Relaxed surfaces of Ta3C3W4 (P-3m1)

Miller indices refer to the conventional cell with roughly a = 3.0 Å, c = 16.5 Å. A slab's termination, or an adsorbate's site, needn't be the most stable one. Unless it was free, the lattice is the bulk crystal's, which may come from another functional.

A (01-12) slab (12 C, 12 Ta and 16 W atoms), relaxed in RPBE with the first 14 atoms held:
40
Lattice="3.0881 0 0 0 17.4372 0 0 0 24.9781" pbc="T T F"
C 0 16.7 10.782
Ta 1.544 0.82 11.216
C 0 9.539 11.216
C 0 2.378 11.651
Ta 1.544 3.847 12.114
W 0 6.292 12.263
W 1.544 8.657 12.437
W 0 11.241 12.541
W 1.544 13.606 12.715
Ta 0 16.051 12.864
C 1.544 0.083 13.327
Ta 0 1.641 13.762
C 1.544 10.359 13.762
C 1.544 3.198 14.196
Ta 0 14.784 7.627
W 0 10.356 7.788
C 1.544 16.21 7.961
W 1.544 12.541 8.176
C 1.544 9.045 8.488
Ta 0 0.152 8.735
C 1.544 1.734 8.962
Ta 0 3.063 9.621
W 0 8.164 9.659
Ta 1.544 15.35 10.137
W 1.544 5.795 10.162
W 1.544 10.571 10.154
W 0 13.026 10.404
W 1.544 6.872 14.574
Ta 0 4.548 14.841
W 0 9.327 14.824
W 0 14.103 14.816
W 1.544 11.735 15.319
Ta 1.544 16.836 15.357
C 0 0.727 16.016
Ta 1.544 2.309 16.243
C 0 10.854 16.49
W 0 7.357 16.802
C 0 3.688 17.017
W 1.544 9.542 17.191
Ta 1.544 5.114 17.351

A (01-12) slab (12 C, 12 Ta and 16 W atoms), relaxed in RPBE with the first 20 atoms held:
40
Lattice="3.0881 0 0 0 17.4372 0 0 0 24.9781" pbc="T T F"
Ta 0 14.784 6.377
W 0 10.356 6.538
C 1.544 16.21 6.711
W 1.544 12.541 6.926
C 1.544 9.045 7.238
Ta 0 0.152 7.485
C 1.544 1.734 7.712
Ta 0 3.063 8.371
W 0 8.164 8.409
W 1.544 5.795 8.912
W 1.544 10.571 8.904
Ta 1.544 15.35 8.887
W 0 13.026 9.154
C 0 16.7 9.532
Ta 1.544 0.82 9.966
C 0 9.539 9.966
C 0 2.378 10.401
Ta 1.544 3.847 10.864
W 0 6.292 11.013
W 1.544 8.657 11.187
W 0 11.214 11.401
W 1.544 13.536 11.393
Ta 0 15.961 11.468
C 1.544 17.394 12.036
Ta 0 1.513 12.464
C 1.544 10.307 12.594
C 1.544 2.993 12.996
W 1.544 6.733 13.268
W 0 14.029 13.512
Ta 0 4.395 13.603
W 0 9.224 13.613
Ta 1.544 16.678 14.033
W 1.544 11.677 14.118
C 0 0.572 14.715
Ta 1.544 2.144 15.005
C 0 10.751 15.276
W 0 7.234 15.494
C 0 3.53 15.778
W 1.544 9.434 15.968
Ta 1.544 4.974 16.08

A (01-12) slab with H added as an adsorbate (24 C, 1 H, 24 Ta and 32 W atoms), relaxed in RPBE with the first 40 atoms held:
81
Lattice="6.1761 0 0 0 17.4372 0 0 0 24.9781" pbc="T T F"
Ta 0 14.784 6.377
Ta 3.088 14.784 6.377
W 0 10.356 6.538
W 3.088 10.356 6.538
C 1.544 16.21 6.711
C 4.632 16.21 6.711
W 1.544 12.541 6.926
W 4.632 12.541 6.926
C 1.544 9.045 7.238
C 4.632 9.045 7.238
Ta 0 0.152 7.485
Ta 3.088 0.152 7.485
C 1.544 1.734 7.712
C 4.632 1.734 7.712
Ta 0 3.063 8.371
Ta 3.088 3.063 8.371
W 0 8.164 8.409
W 3.088 8.164 8.409
W 1.544 5.795 8.912
W 4.632 5.795 8.912
W 1.544 10.571 8.904
W 4.632 10.571 8.904
Ta 1.544 15.35 8.887
Ta 4.632 15.35 8.887
W 0 13.026 9.154
W 3.088 13.026 9.154
C 0 16.7 9.532
C 3.088 16.7 9.532
Ta 1.544 0.82 9.966
Ta 4.632 0.82 9.966
C 0 9.539 9.966
C 3.088 9.539 9.966
C 0 2.378 10.401
C 3.088 2.378 10.401
Ta 1.544 3.847 10.864
Ta 4.632 3.847 10.864
W 0 6.292 11.013
W 3.088 6.292 11.013
W 1.544 8.657 11.187
W 4.632 8.657 11.187
W 0 11.222 11.384
W 3.088 11.22 11.386
W 1.544 13.543 11.392
W 4.632 13.543 11.392
Ta 0 15.965 11.468
Ta 3.088 15.966 11.468
C 1.544 17.395 12.034
C 4.632 17.395 12.034
Ta 0 1.513 12.459
Ta 3.088 1.513 12.463
C 1.546 10.316 12.577
C 4.63 10.316 12.577
C 1.543 2.998 12.996
C 4.633 2.998 12.996
W 1.54 6.751 13.316
W 4.636 6.751 13.316
W 0 14.027 13.51
W 3.088 14.028 13.509
Ta 0 4.399 13.613
Ta 3.088 4.402 13.588
W 0 9.232 13.585
W 3.088 9.222 13.592
Ta 1.543 16.673 14.031
Ta 4.633 16.673 14.031
W 1.544 11.673 14.11
W 4.632 11.673 14.11
C 0 0.564 14.71
C 3.088 0.56 14.707
Ta 1.548 2.137 14.998
Ta 4.628 2.137 14.998
C 0 10.746 15.258
C 3.088 10.745 15.259
W 3.088 7.221 15.528
W 0 7.221 15.582
C 0 3.508 15.777
C 3.088 3.507 15.766
W 1.541 9.411 15.932
W 4.635 9.411 15.932
Ta 1.559 4.94 16.099
Ta 4.617 4.94 16.099
H 0 5.932 17.044

A (01-12) slab with H added as an adsorbate (24 C, 1 H, 24 Ta and 32 W atoms), relaxed in RPBE with the first 40 atoms held:
81
Lattice="6.1761 0 0 0 17.4372 0 0 0 24.9781" pbc="T T F"
Ta 0 14.784 6.377
Ta 3.088 14.784 6.377
W 0 10.356 6.538
W 3.088 10.356 6.538
C 1.544 16.21 6.711
C 4.632 16.21 6.711
W 1.544 12.541 6.926
W 4.632 12.541 6.926
C 1.544 9.045 7.238
C 4.632 9.045 7.238
Ta 0 0.152 7.485
Ta 3.088 0.152 7.485
C 1.544 1.734 7.712
C 4.632 1.734 7.712
Ta 0 3.063 8.371
Ta 3.088 3.063 8.371
W 0 8.164 8.409
W 3.088 8.164 8.409
W 1.544 5.795 8.912
W 4.632 5.795 8.912
W 1.544 10.571 8.904
W 4.632 10.571 8.904
Ta 1.544 15.35 8.887
Ta 4.632 15.35 8.887
W 0 13.026 9.154
W 3.088 13.026 9.154
C 0 16.7 9.532
C 3.088 16.7 9.532
Ta 1.544 0.82 9.966
Ta 4.632 0.82 9.966
C 0 9.539 9.966
C 3.088 9.539 9.966
C 0 2.378 10.401
C 3.088 2.378 10.401
Ta 1.544 3.847 10.864
Ta 4.632 3.847 10.864
W 0 6.292 11.013
W 3.088 6.292 11.013
W 1.544 8.657 11.187
W 4.632 8.657 11.187
W 0 11.203 11.406
W 3.088 11.206 11.407
W 1.544 13.533 11.39
W 4.632 13.533 11.39
Ta 0 15.962 11.468
Ta 3.088 15.962 11.469
C 1.544 17.396 12.036
C 4.632 17.396 12.036
Ta 0 1.518 12.463
Ta 3.088 1.517 12.464
C 1.543 10.299 12.6
C 4.633 10.299 12.6
C 1.544 2.998 12.994
C 4.632 2.998 12.994
W 1.541 6.736 13.261
W 4.635 6.736 13.261
W 0 14.04 13.511
W 3.088 14.046 13.508
Ta 0 4.404 13.612
Ta 3.088 4.401 13.597
W 0 9.231 13.63
W 3.088 9.223 13.623
Ta 1.544 16.682 14.034
Ta 4.632 16.682 14.034
W 1.541 11.687 14.113
W 4.635 11.687 14.113
C 0 0.578 14.715
C 3.088 0.577 14.716
Ta 1.544 2.149 15.003
Ta 4.632 2.149 15.003
C 0 10.782 15.28
C 3.088 10.788 15.261
W 0 7.227 15.536
W 3.088 7.247 15.477
C 0 3.532 15.785
C 3.088 3.538 15.774
W 1.563 9.494 15.986
W 4.613 9.494 15.986
Ta 1.544 4.983 16.073
Ta 4.632 4.983 16.073
H 0 8.603 16.93

A (01-12) slab with H added as an adsorbate (24 C, 1 H, 24 Ta and 32 W atoms), relaxed in RPBE with the first 40 atoms held:
81
Lattice="6.1761 0 0 0 17.4372 0 0 0 24.9781" pbc="T T F"
Ta 0 14.784 6.377
Ta 3.088 14.784 6.377
W 0 10.356 6.538
W 3.088 10.356 6.538
C 1.544 16.21 6.711
C 4.632 16.21 6.711
W 1.544 12.541 6.926
W 4.632 12.541 6.926
C 1.544 9.045 7.238
C 4.632 9.045 7.238
Ta 0 0.152 7.485
Ta 3.088 0.152 7.485
C 1.544 1.734 7.712
C 4.632 1.734 7.712
Ta 0 3.063 8.371
Ta 3.088 3.063 8.371
W 0 8.164 8.409
W 3.088 8.164 8.409
W 1.544 5.795 8.912
W 4.632 5.795 8.912
W 1.544 10.571 8.904
W 4.632 10.571 8.904
Ta 1.544 15.35 8.887
Ta 4.632 15.35 8.887
W 0 13.026 9.154
W 3.088 13.026 9.154
C 0 16.7 9.532
C 3.088 16.7 9.532
Ta 1.544 0.82 9.966
Ta 4.632 0.82 9.966
C 0 9.539 9.966
C 3.088 9.539 9.966
C 0 2.378 10.401
C 3.088 2.378 10.401
Ta 1.544 3.847 10.864
Ta 4.632 3.847 10.864
W 0 6.292 11.013
W 3.088 6.292 11.013
W 1.544 8.657 11.187
W 4.632 8.657 11.187
W 0 11.213 11.408
W 3.088 11.213 11.408
W 1.544 13.527 11.4
W 4.632 13.526 11.382
Ta 0.001 15.959 11.471
Ta 3.087 15.959 11.471
C 1.544 17.395 12.04
C 4.632 17.393 12.037
Ta 0 1.516 12.464
Ta 3.088 1.516 12.464
C 1.544 10.295 12.594
C 4.632 10.299 12.593
C 1.544 2.998 12.992
C 4.632 2.996 12.994
W 1.544 6.731 13.263
W 4.632 6.729 13.26
W 3.129 14.032 13.538
W 6.135 14.032 13.538
Ta 0.001 4.397 13.604
Ta 3.087 4.397 13.604
W 3.09 9.217 13.615
W 6.174 9.217 13.615
Ta 1.544 16.687 14.047
Ta 4.632 16.682 14.038
W 1.544 11.66 14.114
W 4.632 11.672 14.111
H 1.544 14.755 14.52
C 0.001 0.586 14.707
C 3.087 0.586 14.707
Ta 1.544 2.154 15.003
Ta 4.632 2.153 15.003
C 0 10.746 15.275
C 3.088 10.746 15.275
W 3.089 7.24 15.494
W 6.175 7.24 15.494
C 0 3.538 15.78
C 3.088 3.538 15.78
W 1.544 9.434 15.973
W 4.632 9.439 15.977
Ta 1.544 4.981 16.078
Ta 4.632 4.981 16.08

A (01-12) slab with H added as an adsorbate (24 C, 1 H, 24 Ta and 32 W atoms), relaxed in RPBE with the first 40 atoms held:
81
Lattice="6.1761 0 0 0 17.4372 0 0 0 24.9781" pbc="T T F"
Ta 0 14.784 6.377
Ta 3.088 14.784 6.377
W 0 10.356 6.538
W 3.088 10.356 6.538
C 1.544 16.21 6.711
C 4.632 16.21 6.711
W 1.544 12.541 6.926
W 4.632 12.541 6.926
C 1.544 9.045 7.238
C 4.632 9.045 7.238
Ta 0 0.152 7.485
Ta 3.088 0.152 7.485
C 1.544 1.734 7.712
C 4.632 1.734 7.712
Ta 0 3.063 8.371
Ta 3.088 3.063 8.371
W 0 8.164 8.409
W 3.088 8.164 8.409
W 1.544 5.795 8.912
W 4.632 5.795 8.912
W 1.544 10.571 8.904
W 4.632 10.571 8.904
Ta 1.544 15.35 8.887
Ta 4.632 15.35 8.887
W 0 13.026 9.154
W 3.088 13.026 9.154
C 0 16.7 9.532
C 3.088 16.7 9.532
Ta 1.544 0.82 9.966
Ta 4.632 0.82 9.966
C 0 9.539 9.966
C 3.088 9.539 9.966
C 0 2.378 10.401
C 3.088 2.378 10.401
Ta 1.544 3.847 10.864
Ta 4.632 3.847 10.864
W 0 6.292 11.013
W 3.088 6.292 11.013
W 1.544 8.657 11.187
W 4.632 8.657 11.187
W 0.003 11.214 11.394
W 3.085 11.214 11.394
W 1.544 13.537 11.399
W 4.632 13.533 11.401
Ta 0 15.962 11.469
Ta 3.088 15.962 11.469
C 1.544 17.394 12.035
C 4.632 17.394 12.035
Ta 0 1.514 12.463
Ta 3.088 1.514 12.463
C 1.544 10.307 12.587
C 4.632 10.3 12.574
C 1.544 2.996 12.995
C 4.632 2.998 12.996
W 1.544 6.744 13.288
W 4.632 6.737 13.29
W 0.003 14.014 13.514
W 3.085 14.015 13.514
Ta 0.001 4.4 13.6
Ta 3.087 4.4 13.6
W 3.102 9.215 13.582
W 6.162 9.215 13.582
Ta 1.544 16.676 14.032
Ta 4.632 16.677 14.032
W 1.544 11.644 14.141
W 4.632 11.646 14.119
C 0 0.573 14.713
C 3.088 0.573 14.713
Ta 1.544 2.144 15.002
Ta 4.632 2.146 15.002
C 0 10.733 15.283
C 3.089 10.733 15.283
W 0.003 7.229 15.507
W 3.084 7.229 15.507
C 3.09 3.534 15.774
C 6.174 3.534 15.774
W 4.632 9.397 15.948
W 1.545 9.445 16.034
Ta 1.544 4.973 16.083
Ta 4.632 4.983 16.081
H 1.546 10.149 17.64

A (01-12) slab (24 C, 24 Ta and 32 W atoms), relaxed in RPBE with the first 40 atoms held:
80
Lattice="6.1761 0 0 0 17.4372 0 0 0 24.9781" pbc="T T F"
Ta 0 14.784 6.377
Ta 3.088 14.784 6.377
W 0 10.356 6.538
W 3.088 10.356 6.538
C 1.544 16.21 6.711
C 4.632 16.21 6.711
W 1.544 12.541 6.926
W 4.632 12.541 6.926
C 1.544 9.045 7.238
C 4.632 9.045 7.238
Ta 0 0.152 7.485
Ta 3.088 0.152 7.485
C 1.544 1.734 7.712
C 4.632 1.734 7.712
Ta 0 3.063 8.371
Ta 3.088 3.063 8.371
W 0 8.164 8.409
W 3.088 8.164 8.409
W 1.544 5.795 8.912
W 4.632 5.795 8.912
W 1.544 10.571 8.904
W 4.632 10.571 8.904
Ta 1.544 15.35 8.887
Ta 4.632 15.35 8.887
W 0 13.026 9.154
W 3.088 13.026 9.154
C 0 16.7 9.532
C 3.088 16.7 9.532
Ta 1.544 0.82 9.966
Ta 4.632 0.82 9.966
C 0 9.539 9.966
C 3.088 9.539 9.966
C 0 2.378 10.401
C 3.088 2.378 10.401
Ta 1.544 3.847 10.864
Ta 4.632 3.847 10.864
W 0 6.292 11.013
W 3.088 6.292 11.013
W 1.544 8.657 11.187
W 4.632 8.657 11.187
W 0 11.213 11.401
W 3.088 11.213 11.401
W 1.544 13.535 11.393
W 4.632 13.535 11.393
Ta 0 15.961 11.468
Ta 3.088 15.961 11.468
C 1.544 17.394 12.036
C 4.632 17.394 12.036
Ta 0 1.514 12.464
Ta 3.088 1.514 12.464
C 1.544 10.305 12.594
C 4.632 10.305 12.594
C 1.544 2.993 12.996
C 4.632 2.993 12.996
W 1.544 6.731 13.267
W 4.632 6.731 13.267
W 0 14.03 13.511
W 3.088 14.03 13.511
Ta 0 4.395 13.604
Ta 3.088 4.395 13.604
W 0 9.22 13.613
W 3.088 9.22 13.613
Ta 1.544 16.677 14.033
Ta 4.632 16.677 14.033
W 1.544 11.673 14.117
W 4.632 11.673 14.117
C 0 0.571 14.716
C 3.088 0.572 14.713
Ta 1.544 2.142 15.005
Ta 4.632 2.142 15.005
C 0 10.749 15.276
C 3.088 10.749 15.275
W 0 7.232 15.495
W 3.088 7.232 15.495
C 0 3.53 15.779
C 3.088 3.529 15.78
W 1.544 9.431 15.967
W 4.632 9.431 15.967
Ta 1.544 4.974 16.081
Ta 4.632 4.974 16.081
